Relaxed structures from a DFT study of HCl adsorbed on bare TiN(111), ending in Ti

They can include metastable forms and reference structures, such as a clean host or a free molecule. Learned potentials proposed many of the starting structures, and made any amorphous part.

A slab (ClHN36O12Ti48, net moment 5.6 μB), relaxed in RPBE with the first 48 atoms held:
98
Lattice="10.4686 0 0 -5.2343 9.066 0 0 0 25.2925" pbc="T T F"
O 1.745 0 5.059
O 6.979 0 5.059
O -0.872 1.512 5.059
O 4.361 1.512 5.059
O 1.745 3.022 5.059
O 6.979 3.022 5.059
O -0.872 4.533 5.059
O 4.361 4.533 5.059
O -3.489 6.044 5.059
O 1.745 6.044 5.059
O -0.872 7.555 5.059
O 4.361 7.555 5.059
Ti 3.489 0 6.02
Ti 8.724 0 6.02
Ti 0.872 1.512 6.02
Ti 6.107 1.512 6.02
Ti -1.745 3.022 6.02
Ti 3.489 3.022 6.02
Ti 0.872 4.533 6.02
Ti 6.107 4.533 6.02
Ti -1.745 6.044 6.02
Ti 3.489 6.044 6.02
Ti -4.361 7.555 6.02
Ti 0.872 7.555 6.02
N 0 0 7.254
N 5.234 0 7.254
N 2.617 1.512 7.254
N 7.852 1.512 7.254
N 0 3.022 7.254
N 5.234 3.022 7.254
N -2.617 4.533 7.254
N 2.617 4.533 7.254
N 0 6.044 7.254
N 5.234 6.044 7.254
N -2.617 7.555 7.254
N 2.617 7.555 7.254
Ti 1.745 0 8.487
Ti 6.979 0 8.487
Ti -0.872 1.512 8.487
Ti 4.361 1.512 8.487
Ti 1.745 3.022 8.487
Ti 6.979 3.022 8.487
Ti -0.872 4.533 8.487
Ti 4.361 4.533 8.487
Ti -3.489 6.044 8.487
Ti 1.745 6.044 8.487
Ti -0.872 7.555 8.487
Ti 4.361 7.555 8.487
N 3.49 0.003 9.738
N 8.729 0.003 9.743
N 0.873 1.512 9.744
N 6.109 1.514 9.738
N -1.743 3.026 9.737
N 3.49 3.024 9.739
N 0.873 4.535 9.74
N 6.107 4.536 9.739
N -1.743 6.049 9.739
N 3.491 6.047 9.739
N -4.361 7.56 9.743
N 0.876 7.559 9.74
Ti 5.235 0.005 10.989
Ti 2.613 1.51 10.995
Ti 7.856 1.509 10.983
Ti 0 3.023 10.998
Ti 5.235 3.019 10.996
Ti -2.614 4.534 10.99
Ti 2.617 4.531 10.993
Ti -0.001 6.045 10.995
Ti 5.235 6.049 10.992
Ti -2.62 7.559 10.997
Ti 2.626 7.562 10.999
Ti 5.232 9.062 10.998
N 6.968 0 12.227
N 4.356 1.516 12.227
N 1.757 3.04 12.231
N 6.979 3.032 12.225
N -0.866 4.548 12.229
N 4.363 4.536 12.23
N -3.481 6.037 12.229
N 1.745 6.045 12.23
N -0.868 7.558 12.23
N 1.751 0.005 12.256
N -0.866 1.517 12.25
N 4.367 7.549 12.25
Ti 3.531 0.01 13.345
Ti 6.138 1.518 13.34
Ti 3.501 3.024 13.348
Ti 8.703 3.04 13.339
Ti 6.104 4.553 13.347
Ti 3.481 6.035 13.346
Ti -1.743 6.053 13.348
Ti -4.36 7.558 13.35
Ti 0.879 7.555 13.349
Ti 8.713 0.03 13.36
Ti 0.889 1.531 13.351
Ti 0.87 4.538 13.353
H 7.838 1.536 14.358
Cl -5.183 9.06 15.194
